Relaxed crystal structures

CaInBr3 (Cmcm), relaxed in r2SCAN:
{"group": "Cmcm", "cell": {"a": 4.256, "b": 14.141, "c": 10.907}, "sites": [["Ca", "4a", 0, 0, 0], ["In", "4c", 0, 0.2641, 0.25], ["Br", "4c", 0, 0.9326, 0.25], ["Br", "8f", 0, 0.365, 0.546]]}

TlCaBr3 (Cmcm), relaxed in r2SCAN:
{"group": "Cmcm", "cell": {"a": 4.264, "b": 14.152, "c": 10.875}, "sites": [["Ca", "4a", 0, 0, 0], ["Tl", "4c", 0, 0.2578, 0.25], ["Br", "4c", 0, 0.9331, 0.25], ["Br", "8f", 0, 0.3652, 0.5496]]}

CaBr2 (Pnma), relaxed in r2SCAN:
{"group": "Pnma", "cell": {"a": 8.035, "b": 4.112, "c": 10.182}, "sites": [["Ca", "4c", 0.3163, 0.25, 0.1622], ["Br", "4c", 0.1741, 0.25, 0.4526], ["Br", "4c", -0.0143, 0.25, 0.8097]]}

CaBr2 (Pnma), relaxed in r2SCAN:
{"group": "Pnma", "cell": {"a": 7.556, "b": 4.716, "c": 9.61}, "sites": [["Ca", "4c", 0.2376, 0.25, 0.0872], ["Br", "4c", 0.1363, 0.25, 0.407], ["Br", "4c", -0.0032, 0.25, 0.8476]]}

CaPb2Br6 (Immm), relaxed in r2SCAN:
{"group": "Immm", "cell": {"a": 5.174, "b": 15.398, "c": 7.295}, "sites": [["Ca", "2a", 0, 0, 0], ["Pb", "4g", 0, 0.3349, 0], ["Br", "4j", 0.5, 0, 0.2422], ["Br", "8l", 0, 0.1633, 0.2466]]}

CaPb2Br6 (P-62m), relaxed in r2SCAN:
{"group": "P-62m", "cell": {"a": 8.151, "c": 4.475}, "sites": [["Ca", "1b", 0, 0, 0.5], ["Pb", "2c", "1/3", "2/3", 0], ["Br", "3f", 0.2505, 0, 0], ["Br", "3g", 0.5944, 0, 0.5]]}

Ba2CaBr6 (P-62m), relaxed in r2SCAN:
{"group": "P-62m", "cell": {"a": 8.488, "c": 4.535}, "sites": [["Ca", "1b", 0, 0, 0.5], ["Ba", "2c", "1/3", "2/3", 0], ["Br", "3f", 0.242, 0, 0], ["Br", "3g", 0.5918, 0, 0.5]]}

Ba2CaBr6 (Immm), relaxed in r2SCAN:
{"group": "Immm", "cell": {"a": 5.367, "b": 15.804, "c": 7.566}, "sites": [["Ca", "2a", 0, 0, 0], ["Ba", "4g", 0, 0.3356, 0], ["Br", "4j", 0.5, 0, 0.2313], ["Br", "8l", 0, 0.1587, 0.2415]]}

CaLaInBr6 (P-6), relaxed in r2SCAN:
{"group": "P-6", "cell": {"a": 8.482, "c": 4.313}, "sites": [["Ca", "1b", 0, 0, 0.5], ["La", "1c", "1/3", "2/3", 0], ["In", "1e", "2/3", "1/3", 0], ["Br", "3j", 0.251, 1.0066, 0], ["Br", "3k", 0.5627, 0.9488, 0.5]]}

CaBr2 (Pnnm), relaxed in r2SCAN:
{"group": "Pnnm", "cell": {"a": 6.594, "b": 6.924, "c": 4.338}, "sites": [["Ca", "2a", 0, 0, 0], ["Br", "4g", 0.2642, 0.3373, 0]]}
